Relaxed crystal structures

Ba3GeNb32O56 (P1), relaxed in r2SCAN:
{"group": "P1", "cell": {"a": 9.369, "b": 10.291, "c": 11.909, "alpha": 90.1, "beta": 90.03, "gamma": 90.04}, "sites": [["Ge", "1a", 0.0627, 0.0071, 0.0589], ["Ba", "1a", 0.5006, 0.4993, -0.0009], ["Ba", "1a", -0.001, 0.0026, 0.5074], ["Ba", "1a", 0.5006, 0.5, 0.5004], ["Nb", "1a", 0.1174, 0.3349, -0.0001], ["Nb", "1a", 0.8827, 0.6684, 0], ["Nb", "1a", 0.3831, 0.8341, -0.0014], ["Nb", "1a", 0.6199, 0.1646, -0.0005], ["Nb", "1a", 0.1176, 0.3343, 0.5002], ["Nb", "1a", 0.8797, 0.6641, 0.502], ["Nb", "1a", 0.3801, 0.8351, 0.5015], ["Nb", "1a", 0.62, 0.1641, 0.5016], ["Nb", "1a", 0.1155, 0.828, 0.2565], ["Nb", "1a", 0.8752, 0.1674, 0.2478], ["Nb", "1a", 0.3822, 0.3374, 0.2506], ["Nb", "1a", 0.6182, 0.6643, 0.2498], ["Nb", "1a", 0.1153, 0.8391, 0.7566], ["Nb", "1a", 0.8843, 0.1606, 0.7583], ["Nb", "1a", 0.3804, 0.3368, 0.749], ["Nb", "1a", 0.6185, 0.6635, 0.7498], ["Nb", "1a", 0.1254, 0.5756, 0.1144], ["Nb", "1a", 0.876, 0.4266, 0.1139], ["Nb", "1a", 0.382, 0.077, 0.1175], ["Nb", "1a", 0.6271, 0.9234, 0.1151], ["Nb", "1a", 0.1248, 0.574, 0.3842], ["Nb", "1a", 0.876, 0.4242, 0.384], ["Nb", "1a", 0.3763, 0.0763, 0.3853], ["Nb", "1a", 0.6237, 0.9228, 0.3853], ["Nb", "1a", 0.123, 0.5776, 0.6152], ["Nb", "1a", 0.8769, 0.4214, 0.6152], ["Nb", "1a", 0.3753, 0.0751, 0.6163], ["Nb", "1a", 0.6242, 0.9246, 0.6167], ["Nb", "1a", 0.1247, 0.576, 0.8834], ["Nb", "1a", 0.8757, 0.4256, 0.8834], ["Nb", "1a", 0.376, 0.0758, 0.8853], ["Nb", "1a", 0.6263, 0.9239, 0.8851], ["O", "1a", 0.013, 0.0055, 0.2216], ["O", "1a", 0.5003, 0.4995, 0.2503], ["O", "1a", 0.0005, 0.0005, 0.7393], ["O", "1a", 0.5002, 0.4994, 0.7509], ["O", "1a", 0, 0.501, 0.2496], ["O", "1a", 0.4991, -0.0022, 0.2506], ["O", "1a", 0.0002, 0.5004, 0.7495], ["O", "1a", 0.4986, -0.0001, 0.7512], ["O", "1a", 0.2339, 0.1464, 0.0061], ["O", "1a", 0.7522, 0.84, 0.0002], ["O", "1a", 0.2583, 0.6552, -0.0009], ["O", "1a", 0.7431, 0.3454, -0.0012], ["O", "1a", 0.2429, 0.1555, 0.5004], ["O", "1a", 0.7561, 0.8437, 0.5012], ["O", "1a", 0.2563, 0.6556, 0.4992], ["O", "1a", 0.7425, 0.3446, 0.499], ["O", "1a", 0.2352, 0.68, 0.2496], ["O", "1a", 0.7669, 0.323, 0.2487], ["O", "1a", 0.2715, 0.1785, 0.2499], ["O", "1a", 0.7322, 0.8212, 0.2512], ["O", "1a", 0.2287, 0.6807, 0.7492], ["O", "1a", 0.772, 0.3197, 0.7495], ["O", "1a", 0.2691, 0.1785, 0.7509], ["O", "1a", 0.7312, 0.821, 0.75], ["O", "1a", 0.0067, 0.7503, 0.127], ["O", "1a", 0.9924, 0.2512, 0.1249], ["O", "1a", 0.4941, 0.2533, 0.1237], ["O", "1a", 0.5048, 0.7471, 0.1247], ["O", "1a", 0.0024, 0.7545, 0.3772], ["O", "1a", 0.9928, 0.2462, 0.3752], ["O", "1a", 0.4945, 0.2527, 0.3761], ["O", "1a", 0.5055, 0.7466, 0.3764], ["O", "1a", 0.0066, 0.7522, 0.6241], ["O", "1a", 0.9926, 0.2476, 0.6235], ["O", "1a", 0.4936, 0.2531, 0.6241], ["O", "1a", 0.5061, 0.7463, 0.6239], ["O", "1a", 0.0046, 0.752, 0.8745], ["O", "1a", 0.996, 0.2498, 0.8743], ["O", "1a", 0.4909, 0.253, 0.8775], ["O", "1a", 0.5061, 0.7472, 0.8755], ["O", "1a", 0.2349, 0.9155, 0.1184], ["O", "1a", 0.7507, 0.0903, 0.1295], ["O", "1a", 0.2572, 0.4116, 0.125], ["O", "1a", 0.7431, 0.5889, 0.1252], ["O", "1a", 0.2402, 0.9143, 0.3732], ["O", "1a", 0.7604, 0.084, 0.3731], ["O", "1a", 0.2567, 0.4123, 0.3747], ["O", "1a", 0.7431, 0.5875, 0.3747], ["O", "1a", 0.2442, 0.9119, 0.6252], ["O", "1a", 0.7553, 0.0879, 0.6252], ["O", "1a", 0.2567, 0.4132, 0.6255], ["O", "1a", 0.7429, 0.5862, 0.6254], ["O", "1a", 0.2467, 0.9116, 0.8737], ["O", "1a", 0.7528, 0.089, 0.8715], ["O", "1a", 0.2563, 0.4118, 0.8749], ["O", "1a", 0.7437, 0.5887, 0.8743]]}

Ba3GeNb32O56 (Pm), relaxed in r2SCAN:
{"group": "P11m", "cell": {"a": 9.383, "b": 10.282, "c": 11.91, "gamma": 90.09}, "sites": [["Ge", "1a", 0.0983, -0.0041, 0], ["Ba", "1a", 0.5015, 0.4981, 0], ["Ba", "1b", -0.0029, 0.0055, 0.5], ["Ba", "1b", 0.501, 0.4999, 0.5], ["Nb", "1a", 0.1175, 0.3356, 0], ["Nb", "1a", 0.8826, 0.6676, 0], ["Nb", "1a", 0.3864, 0.8325, 0], ["Nb", "1a", 0.6223, 0.1641, 0], ["Nb", "1b", 0.1175, 0.3349, 0.5], ["Nb", "1b", 0.8787, 0.6633, 0.5], ["Nb", "1b", 0.3802, 0.835, 0.5], ["Nb", "1b", 0.62, 0.1642, 0.5], ["Nb", "2c", 0.1077, 0.835, 0.2525], ["Nb", "2c", 0.8834, 0.1613, 0.2434], ["Nb", "2c", 0.3807, 0.3379, 0.2517], ["Nb", "2c", 0.6193, 0.6633, 0.2508], ["Nb", "2c", 0.1254, 0.5769, 0.1157], ["Nb", "2c", 0.8767, 0.4253, 0.1157], ["Nb", "2c", 0.3838, 0.0767, 0.1173], ["Nb", "2c", 0.6285, 0.9229, 0.1149], ["Nb", "2c", 0.1239, 0.5762, 0.3844], ["Nb", "2c", 0.8772, 0.4218, 0.3844], ["Nb", "2c", 0.3752, 0.0752, 0.3847], ["Nb", "2c", 0.6244, 0.9242, 0.3845], ["O", "2c", 0.0013, 0.0013, 0.2586], ["O", "2c", 0.5006, 0.499, 0.2493], ["O", "2c", 0.0005, 0.5013, 0.25], ["O", "2c", 0.4988, -0.002, 0.2493], ["O", "1a", 0.2337, 0.1437, 0], ["O", "1a", 0.7525, 0.8386, 0], ["O", "1a", 0.259, 0.6557, 0], ["O", "1a", 0.7445, 0.3448, 0], ["O", "1b", 0.243, 0.1555, 0.5], ["O", "1b", 0.7558, 0.8437, 0.5], ["O", "1b", 0.2556, 0.6563, 0.5], ["O", "1b", 0.7425, 0.345, 0.5], ["O", "2c", 0.2299, 0.6827, 0.2497], ["O", "2c", 0.7719, 0.3207, 0.2498], ["O", "2c", 0.2716, 0.1781, 0.2485], ["O", "2c", 0.7323, 0.8207, 0.2508], ["O", "2c", 0.0045, 0.752, 0.1264], ["O", "2c", 0.9962, 0.2498, 0.1257], ["O", "2c", 0.4931, 0.2528, 0.1225], ["O", "2c", 0.5057, 0.7472, 0.1246], ["O", "2c", 0.0029, 0.7531, 0.3765], ["O", "2c", 0.9931, 0.2479, 0.3761], ["O", "2c", 0.4929, 0.2535, 0.3759], ["O", "2c", 0.5064, 0.7458, 0.3761], ["O", "2c", 0.2326, 0.919, 0.115], ["O", "2c", 0.7537, 0.0886, 0.1289], ["O", "2c", 0.257, 0.4121, 0.1249], ["O", "2c", 0.7436, 0.5882, 0.1255], ["O", "2c", 0.2438, 0.9117, 0.3734], ["O", "2c", 0.755, 0.088, 0.3746], ["O", "2c", 0.257, 0.4137, 0.3741], ["O", "2c", 0.743, 0.5865, 0.3746]]}

Ba3ZnNb32O56 (P1), relaxed in r2SCAN:
{"group": "P1", "cell": {"a": 9.414, "b": 10.284, "c": 11.899, "alpha": 90.22, "beta": 90.17, "gamma": 90.05}, "sites": [["Zn", "1a", 0.1153, 0.0946, 0.1372], ["Ba", "1a", 0.5014, 0.4998, -0.0018], ["Ba", "1a", 0.0014, -0.0009, 0.5038], ["Ba", "1a", 0.5006, 0.5007, 0.5013], ["Nb", "1a", 0.1183, 0.3371, -0.0034], ["Nb", "1a", 0.8835, 0.6686, -0.0005], ["Nb", "1a", 0.3822, 0.8352, 0.0014], ["Nb", "1a", 0.6231, 0.1651, -0.0024], ["Nb", "1a", 0.1166, 0.3341, 0.4995], ["Nb", "1a", 0.8814, 0.6652, 0.5016], ["Nb", "1a", 0.3788, 0.8341, 0.5014], ["Nb", "1a", 0.616, 0.1646, 0.5038], ["Nb", "1a", 0.1165, 0.8287, 0.2489], ["Nb", "1a", 0.8611, 0.1622, 0.2555], ["Nb", "1a", 0.3845, 0.3401, 0.2507], ["Nb", "1a", 0.6218, 0.6649, 0.25], ["Nb", "1a", 0.1166, 0.841, 0.7588], ["Nb", "1a", 0.8846, 0.1605, 0.7568], ["Nb", "1a", 0.3791, 0.3376, 0.7486], ["Nb", "1a", 0.6184, 0.6636, 0.75], ["Nb", "1a", 0.1256, 0.5745, 0.1148], ["Nb", "1a", 0.8775, 0.4255, 0.1133], ["Nb", "1a", 0.3936, 0.0751, 0.1171], ["Nb", "1a", 0.6316, 0.9215, 0.1145], ["Nb", "1a", 0.1236, 0.5748, 0.3844], ["Nb", "1a", 0.8761, 0.4247, 0.384], ["Nb", "1a", 0.3744, 0.0733, 0.3852], ["Nb", "1a", 0.6209, 0.9201, 0.3875], ["Nb", "1a", 0.1223, 0.5779, 0.6153], ["Nb", "1a", 0.8765, 0.4219, 0.6146], ["Nb", "1a", 0.3736, 0.0743, 0.6167], ["Nb", "1a", 0.6228, 0.9246, 0.6178], ["Nb", "1a", 0.1244, 0.5776, 0.8835], ["Nb", "1a", 0.8763, 0.4261, 0.8825], ["Nb", "1a", 0.3762, 0.0767, 0.8865], ["Nb", "1a", 0.625, 0.9237, 0.8851], ["O", "1a", 0.002, 0.0055, 0.249], ["O", "1a", 0.4987, 0.4969, 0.2497], ["O", "1a", 0.0006, 0.0006, 0.7387], ["O", "1a", 0.4999, 0.4992, 0.7511], ["O", "1a", -0.0002, 0.5005, 0.2493], ["O", "1a", 0.5051, -0.0021, 0.2516], ["O", "1a", 0.0003, 0.5008, 0.7493], ["O", "1a", 0.4974, -0.0002, 0.7516], ["O", "1a", 0.2422, 0.1519, 0.0074], ["O", "1a", 0.7523, 0.8384, -0.0014], ["O", "1a", 0.257, 0.6566, 0.0004], ["O", "1a", 0.7443, 0.3459, -0.0024], ["O", "1a", 0.2423, 0.1546, 0.4994], ["O", "1a", 0.7553, 0.8441, 0.5024], ["O", "1a", 0.2568, 0.6539, 0.4998], ["O", "1a", 0.7415, 0.3449, 0.4988], ["O", "1a", 0.2337, 0.6779, 0.2501], ["O", "1a", 0.766, 0.3235, 0.2481], ["O", "1a", 0.2687, 0.1743, 0.2452], ["O", "1a", 0.7334, 0.8203, 0.253], ["O", "1a", 0.2276, 0.6814, 0.7496], ["O", "1a", 0.7726, 0.3199, 0.7488], ["O", "1a", 0.2692, 0.1786, 0.7518], ["O", "1a", 0.7299, 0.8215, 0.7507], ["O", "1a", 0.0052, 0.7499, 0.1268], ["O", "1a", 0.9923, 0.2501, 0.1253], ["O", "1a", 0.4982, 0.254, 0.1245], ["O", "1a", 0.5079, 0.7463, 0.1246], ["O", "1a", 0.0057, 0.7533, 0.3759], ["O", "1a", 0.989, 0.2476, 0.3753], ["O", "1a", 0.4918, 0.252, 0.3753], ["O", "1a", 0.5059, 0.7447, 0.3766], ["O", "1a", 0.0076, 0.752, 0.6241], ["O", "1a", 0.9918, 0.2475, 0.6227], ["O", "1a", 0.4915, 0.2533, 0.6243], ["O", "1a", 0.506, 0.7453, 0.6246], ["O", "1a", 0.0046, 0.7527, 0.8748], ["O", "1a", 0.996, 0.2501, 0.8731], ["O", "1a", 0.4916, 0.2532, 0.8773], ["O", "1a", 0.5058, 0.7468, 0.8767], ["O", "1a", 0.2472, 0.9168, 0.1301], ["O", "1a", 0.753, 0.0907, 0.1283], ["O", "1a", 0.2568, 0.4104, 0.1248], ["O", "1a", 0.7446, 0.5872, 0.1259], ["O", "1a", 0.2437, 0.9112, 0.3749], ["O", "1a", 0.7539, 0.0856, 0.3773], ["O", "1a", 0.2558, 0.4107, 0.3731], ["O", "1a", 0.7426, 0.5872, 0.3742], ["O", "1a", 0.2442, 0.9114, 0.6254], ["O", "1a", 0.753, 0.0881, 0.6253], ["O", "1a", 0.2561, 0.4125, 0.6255], ["O", "1a", 0.7433, 0.5868, 0.6257], ["O", "1a", 0.249, 0.9116, 0.8736], ["O", "1a", 0.7529, 0.0883, 0.8699], ["O", "1a", 0.2563, 0.4135, 0.8742], ["O", "1a", 0.7441, 0.5886, 0.8743]]}

Ba3MgNb32O56 (P1), relaxed in r2SCAN:
{"group": "P1", "cell": {"a": 9.416, "b": 10.275, "c": 11.899, "alpha": 90.22, "beta": 90.21, "gamma": 90}, "sites": [["Mg", "1a", 0.1159, 0.0923, 0.1335], ["Ba", "1a", 0.5016, 0.4998, -0.0015], ["Ba", "1a", 0.0009, -0.0008, 0.5038], ["Ba", "1a", 0.5005, 0.5008, 0.5009], ["Nb", "1a", 0.1193, 0.3369, -0.0035], ["Nb", "1a", 0.8833, 0.668, -0.0003], ["Nb", "1a", 0.3818, 0.8356, 0.0015], ["Nb", "1a", 0.6241, 0.1652, -0.0027], ["Nb", "1a", 0.1165, 0.3342, 0.4996], ["Nb", "1a", 0.8812, 0.6653, 0.5017], ["Nb", "1a", 0.3786, 0.8341, 0.5013], ["Nb", "1a", 0.6157, 0.1646, 0.5035], ["Nb", "1a", 0.115, 0.8301, 0.2492], ["Nb", "1a", 0.8617, 0.1615, 0.2558], ["Nb", "1a", 0.3837, 0.3395, 0.2506], ["Nb", "1a", 0.6217, 0.664, 0.2498], ["Nb", "1a", 0.1166, 0.8411, 0.7589], ["Nb", "1a", 0.8845, 0.1605, 0.7566], ["Nb", "1a", 0.3794, 0.3379, 0.7485], ["Nb", "1a", 0.6184, 0.6635, 0.75], ["Nb", "1a", 0.1255, 0.5748, 0.115], ["Nb", "1a", 0.8786, 0.4238, 0.1135], ["Nb", "1a", 0.3956, 0.0762, 0.1168], ["Nb", "1a", 0.6318, 0.9211, 0.1146], ["Nb", "1a", 0.1233, 0.5752, 0.3843], ["Nb", "1a", 0.876, 0.4246, 0.384], ["Nb", "1a", 0.3737, 0.0731, 0.3846], ["Nb", "1a", 0.6206, 0.9198, 0.3875], ["Nb", "1a", 0.1222, 0.578, 0.6153], ["Nb", "1a", 0.8765, 0.422, 0.6146], ["Nb", "1a", 0.3734, 0.0744, 0.6164], ["Nb", "1a", 0.6226, 0.9247, 0.6178], ["Nb", "1a", 0.1244, 0.5778, 0.8836], ["Nb", "1a", 0.8768, 0.4259, 0.8825], ["Nb", "1a", 0.3764, 0.0776, 0.8863], ["Nb", "1a", 0.6246, 0.9236, 0.8852], ["O", "1a", 0.002, 0.0068, 0.2488], ["O", "1a", 0.4981, 0.4968, 0.2496], ["O", "1a", 0.0006, 0.0006, 0.7386], ["O", "1a", 0.4999, 0.4995, 0.7511], ["O", "1a", 0, 0.5002, 0.2493], ["O", "1a", 0.5051, -0.0024, 0.2515], ["O", "1a", 0.0004, 0.5009, 0.7493], ["O", "1a", 0.4973, -0.0001, 0.7515], ["O", "1a", 0.2439, 0.1524, 0.0075], ["O", "1a", 0.7522, 0.838, -0.0014], ["O", "1a", 0.2567, 0.6572, 0.0007], ["O", "1a", 0.7452, 0.3455, -0.0025], ["O", "1a", 0.242, 0.1547, 0.499], ["O", "1a", 0.7551, 0.844, 0.5026], ["O", "1a", 0.2566, 0.654, 0.4998], ["O", "1a", 0.7415, 0.3448, 0.4988], ["O", "1a", 0.233, 0.6792, 0.2499], ["O", "1a", 0.7665, 0.3236, 0.248], ["O", "1a", 0.2678, 0.1735, 0.2424], ["O", "1a", 0.733, 0.8197, 0.2531], ["O", "1a", 0.2277, 0.6815, 0.7498], ["O", "1a", 0.7725, 0.3201, 0.7488], ["O", "1a", 0.2692, 0.179, 0.7516], ["O", "1a", 0.7296, 0.8215, 0.7509], ["O", "1a", 0.0046, 0.7502, 0.1269], ["O", "1a", 0.994, 0.2474, 0.1254], ["O", "1a", 0.4993, 0.2546, 0.1241], ["O", "1a", 0.5073, 0.7463, 0.1245], ["O", "1a", 0.0052, 0.7536, 0.376], ["O", "1a", 0.9889, 0.2475, 0.3757], ["O", "1a", 0.4913, 0.2518, 0.375], ["O", "1a", 0.5058, 0.7444, 0.3766], ["O", "1a", 0.0074, 0.7523, 0.6242], ["O", "1a", 0.9919, 0.2475, 0.6227], ["O", "1a", 0.4913, 0.2535, 0.624], ["O", "1a", 0.5058, 0.7454, 0.6247], ["O", "1a", 0.0045, 0.753, 0.875], ["O", "1a", 0.9965, 0.2496, 0.8732], ["O", "1a", 0.4924, 0.2536, 0.8768], ["O", "1a", 0.5051, 0.7474, 0.8769], ["O", "1a", 0.2424, 0.9229, 0.1296], ["O", "1a", 0.7535, 0.0902, 0.1281], ["O", "1a", 0.2572, 0.4109, 0.1245], ["O", "1a", 0.7448, 0.5864, 0.126], ["O", "1a", 0.2431, 0.9112, 0.3749], ["O", "1a", 0.7534, 0.0854, 0.3775], ["O", "1a", 0.2554, 0.4105, 0.3728], ["O", "1a", 0.7423, 0.5872, 0.3744], ["O", "1a", 0.2441, 0.9115, 0.6255], ["O", "1a", 0.7528, 0.0882, 0.6252], ["O", "1a", 0.2562, 0.4126, 0.6254], ["O", "1a", 0.7431, 0.587, 0.6259], ["O", "1a", 0.2486, 0.9125, 0.8739], ["O", "1a", 0.7534, 0.0878, 0.8698], ["O", "1a", 0.2566, 0.4139, 0.8742], ["O", "1a", 0.744, 0.5883, 0.8745]]}

Ba3CrNb32O56 (P1), relaxed in r2SCAN:
{"group": "P1", "cell": {"a": 9.401, "b": 10.28, "c": 11.906, "alpha": 90.19, "beta": 90.17, "gamma": 89.99}, "sites": [["Cr", "1a", 0.0994, 0.0741, 0.1126], ["Ba", "1a", 0.5013, 0.4996, -0.0012], ["Ba", "1a", 0.0008, -0.0001, 0.5043], ["Ba", "1a", 0.5004, 0.5006, 0.5005], ["Nb", "1a", 0.1192, 0.3369, -0.0035], ["Nb", "1a", 0.8831, 0.6681, 0.0002], ["Nb", "1a", 0.3819, 0.8353, -0.0001], ["Nb", "1a", 0.6226, 0.1648, -0.0018], ["Nb", "1a", 0.1167, 0.3343, 0.5], ["Nb", "1a", 0.8807, 0.6649, 0.5016], ["Nb", "1a", 0.3788, 0.8345, 0.5013], ["Nb", "1a", 0.6169, 0.1646, 0.5032], ["Nb", "1a", 0.1149, 0.8286, 0.2507], ["Nb", "1a", 0.8651, 0.1623, 0.2543], ["Nb", "1a", 0.3823, 0.3383, 0.2509], ["Nb", "1a", 0.6197, 0.6633, 0.2499], ["Nb", "1a", 0.1158, 0.8408, 0.7585], ["Nb", "1a", 0.8839, 0.1603, 0.757], ["Nb", "1a", 0.3799, 0.3377, 0.7483], ["Nb", "1a", 0.6186, 0.6634, 0.7498], ["Nb", "1a", 0.1256, 0.5746, 0.1149], ["Nb", "1a", 0.8778, 0.4243, 0.1135], ["Nb", "1a", 0.3904, 0.077, 0.1174], ["Nb", "1a", 0.6295, 0.9217, 0.1148], ["Nb", "1a", 0.1237, 0.5746, 0.3845], ["Nb", "1a", 0.876, 0.4245, 0.384], ["Nb", "1a", 0.3747, 0.0744, 0.3851], ["Nb", "1a", 0.6211, 0.9206, 0.3868], ["Nb", "1a", 0.1222, 0.5781, 0.6154], ["Nb", "1a", 0.8766, 0.4219, 0.6148], ["Nb", "1a", 0.3738, 0.0745, 0.6164], ["Nb", "1a", 0.6231, 0.9244, 0.6173], ["Nb", "1a", 0.1242, 0.5777, 0.8836], ["Nb", "1a", 0.8763, 0.4258, 0.8827], ["Nb", "1a", 0.3773, 0.0766, 0.8851], ["Nb", "1a", 0.6255, 0.9234, 0.8853], ["O", "1a", 0.0011, 0.0044, 0.2467], ["O", "1a", 0.4995, 0.4982, 0.2501], ["O", "1a", 0.0004, 0.0007, 0.7387], ["O", "1a", 0.4999, 0.4994, 0.7511], ["O", "1a", 0.0002, 0.4995, 0.2492], ["O", "1a", 0.5027, -0.0018, 0.2511], ["O", "1a", 0, 0.501, 0.7494], ["O", "1a", 0.4981, -0.0003, 0.7514], ["O", "1a", 0.2404, 0.1512, 0.0047], ["O", "1a", 0.7519, 0.8384, -0.0004], ["O", "1a", 0.2569, 0.6569, 0.0003], ["O", "1a", 0.7448, 0.345, -0.0021], ["O", "1a", 0.2423, 0.155, 0.4997], ["O", "1a", 0.7554, 0.8441, 0.5018], ["O", "1a", 0.2564, 0.6544, 0.4998], ["O", "1a", 0.7418, 0.3448, 0.4989], ["O", "1a", 0.2338, 0.6784, 0.25], ["O", "1a", 0.767, 0.3236, 0.248], ["O", "1a", 0.2706, 0.1763, 0.2466], ["O", "1a", 0.7317, 0.82, 0.2523], ["O", "1a", 0.2275, 0.6814, 0.7497], ["O", "1a", 0.7722, 0.32, 0.749], ["O", "1a", 0.2694, 0.1788, 0.7513], ["O", "1a", 0.7302, 0.8211, 0.7506], ["O", "1a", 0.0047, 0.7492, 0.1275], ["O", "1a", 0.9945, 0.2443, 0.1238], ["O", "1a", 0.4974, 0.2541, 0.124], ["O", "1a", 0.506, 0.7465, 0.1245], ["O", "1a", 0.0047, 0.7533, 0.3763], ["O", "1a", 0.99, 0.2472, 0.3755], ["O", "1a", 0.4927, 0.2523, 0.376], ["O", "1a", 0.5057, 0.745, 0.3765], ["O", "1a", 0.0071, 0.7524, 0.6241], ["O", "1a", 0.992, 0.2476, 0.623], ["O", "1a", 0.4921, 0.2535, 0.6244], ["O", "1a", 0.5058, 0.7457, 0.6245], ["O", "1a", 0.0042, 0.753, 0.875], ["O", "1a", 0.9963, 0.25, 0.873], ["O", "1a", 0.4916, 0.2535, 0.8772], ["O", "1a", 0.5052, 0.7475, 0.8765], ["O", "1a", 0.2382, 0.9215, 0.1262], ["O", "1a", 0.7517, 0.0902, 0.1289], ["O", "1a", 0.2573, 0.4107, 0.1243], ["O", "1a", 0.7449, 0.5862, 0.1257], ["O", "1a", 0.2428, 0.9121, 0.374], ["O", "1a", 0.7545, 0.0858, 0.3764], ["O", "1a", 0.256, 0.4112, 0.3737], ["O", "1a", 0.7427, 0.5875, 0.3744], ["O", "1a", 0.2441, 0.9116, 0.6253], ["O", "1a", 0.7536, 0.088, 0.6253], ["O", "1a", 0.2563, 0.4129, 0.6256], ["O", "1a", 0.7428, 0.5869, 0.6257], ["O", "1a", 0.2484, 0.9123, 0.873], ["O", "1a", 0.7534, 0.0882, 0.8707], ["O", "1a", 0.2562, 0.4137, 0.8743], ["O", "1a", 0.7436, 0.5884, 0.8747]]}

Ba3FeNb32O56 (P1), relaxed in r2SCAN:
{"group": "P1", "cell": {"a": 9.405, "b": 10.29, "c": 11.899, "alpha": 90.16, "beta": 90.15, "gamma": 90.1}, "sites": [["Fe", "1a", 0.1143, 0.0922, 0.1345], ["Ba", "1a", 0.5012, 0.4997, -0.0016], ["Ba", "1a", 0.0009, -0.0007, 0.5032], ["Ba", "1a", 0.5004, 0.5007, 0.5011], ["Nb", "1a", 0.1184, 0.3367, -0.0033], ["Nb", "1a", 0.8832, 0.6685, -0.0005], ["Nb", "1a", 0.3823, 0.8349, 0.0008], ["Nb", "1a", 0.6226, 0.1648, -0.0024], ["Nb", "1a", 0.1166, 0.3342, 0.4996], ["Nb", "1a", 0.8813, 0.6651, 0.5016], ["Nb", "1a", 0.3789, 0.8343, 0.5012], ["Nb", "1a", 0.6163, 0.1647, 0.5033], ["Nb", "1a", 0.1163, 0.8286, 0.2489], ["Nb", "1a", 0.8624, 0.164, 0.2541], ["Nb", "1a", 0.3844, 0.3398, 0.2508], ["Nb", "1a", 0.6213, 0.6654, 0.25], ["Nb", "1a", 0.1163, 0.8409, 0.7585], ["Nb", "1a", 0.8845, 0.1603, 0.7566], ["Nb", "1a", 0.3793, 0.3375, 0.7486], ["Nb", "1a", 0.6183, 0.6636, 0.7499], ["Nb", "1a", 0.1258, 0.5748, 0.1151], ["Nb", "1a", 0.8771, 0.4261, 0.1135], ["Nb", "1a", 0.3909, 0.0747, 0.1174], ["Nb", "1a", 0.6312, 0.9218, 0.1143], ["Nb", "1a", 0.1237, 0.5747, 0.3846], ["Nb", "1a", 0.8757, 0.425, 0.3841], ["Nb", "1a", 0.3739, 0.0735, 0.3849], ["Nb", "1a", 0.6213, 0.9209, 0.387], ["Nb", "1a", 0.1223, 0.5778, 0.6155], ["Nb", "1a", 0.8763, 0.4219, 0.6147], ["Nb", "1a", 0.3737, 0.0744, 0.6164], ["Nb", "1a", 0.6231, 0.9247, 0.6174], ["Nb", "1a", 0.124, 0.5775, 0.8836], ["Nb", "1a", 0.8756, 0.4259, 0.8825], ["Nb", "1a", 0.3763, 0.0761, 0.886], ["Nb", "1a", 0.6252, 0.9236, 0.8849], ["O", "1a", 0.0044, 0.0052, 0.2502], ["O", "1a", 0.498, 0.4971, 0.2496], ["O", "1a", 0.0003, 0.0005, 0.7388], ["O", "1a", 0.4999, 0.4991, 0.751], ["O", "1a", -0.0002, 0.5008, 0.2494], ["O", "1a", 0.5048, -0.0014, 0.2513], ["O", "1a", 0, 0.5006, 0.7495], ["O", "1a", 0.4977, -0.0002, 0.7513], ["O", "1a", 0.2407, 0.1513, 0.0057], ["O", "1a", 0.7524, 0.8386, -0.0014], ["O", "1a", 0.257, 0.6565, 0.0004], ["O", "1a", 0.7438, 0.3459, -0.0022], ["O", "1a", 0.242, 0.1546, 0.4994], ["O", "1a", 0.7555, 0.8443, 0.502], ["O", "1a", 0.2569, 0.654, 0.4999], ["O", "1a", 0.7413, 0.345, 0.499], ["O", "1a", 0.2338, 0.6775, 0.2504], ["O", "1a", 0.7648, 0.3243, 0.2486], ["O", "1a", 0.2665, 0.175, 0.2453], ["O", "1a", 0.7334, 0.8206, 0.2527], ["O", "1a", 0.2274, 0.6812, 0.7498], ["O", "1a", 0.7722, 0.3198, 0.7489], ["O", "1a", 0.2693, 0.1783, 0.7515], ["O", "1a", 0.7302, 0.8213, 0.7504], ["O", "1a", 0.005, 0.7498, 0.1269], ["O", "1a", 0.9926, 0.2527, 0.1262], ["O", "1a", 0.4974, 0.2533, 0.1248], ["O", "1a", 0.5075, 0.7466, 0.1247], ["O", "1a", 0.0057, 0.753, 0.376], ["O", "1a", 0.9891, 0.2481, 0.3752], ["O", "1a", 0.4918, 0.2522, 0.3753], ["O", "1a", 0.5058, 0.7452, 0.3765], ["O", "1a", 0.0075, 0.7519, 0.6241], ["O", "1a", 0.9918, 0.2476, 0.6229], ["O", "1a", 0.4915, 0.2533, 0.6242], ["O", "1a", 0.5059, 0.7455, 0.6245], ["O", "1a", 0.0043, 0.7524, 0.8746], ["O", "1a", 0.9955, 0.2499, 0.8735], ["O", "1a", 0.4913, 0.2531, 0.8774], ["O", "1a", 0.5059, 0.7467, 0.8765], ["O", "1a", 0.2471, 0.9156, 0.1299], ["O", "1a", 0.7536, 0.0908, 0.1281], ["O", "1a", 0.2567, 0.4107, 0.1247], ["O", "1a", 0.7441, 0.5875, 0.1259], ["O", "1a", 0.2438, 0.9113, 0.3748], ["O", "1a", 0.7541, 0.0862, 0.3764], ["O", "1a", 0.2558, 0.4108, 0.3735], ["O", "1a", 0.7423, 0.5874, 0.3743], ["O", "1a", 0.2441, 0.9114, 0.6253], ["O", "1a", 0.7533, 0.0882, 0.6251], ["O", "1a", 0.2561, 0.4125, 0.6257], ["O", "1a", 0.7431, 0.5868, 0.6258], ["O", "1a", 0.2487, 0.9113, 0.8732], ["O", "1a", 0.7527, 0.0885, 0.8701], ["O", "1a", 0.256, 0.4134, 0.8743], ["O", "1a", 0.7439, 0.5884, 0.8743]]}
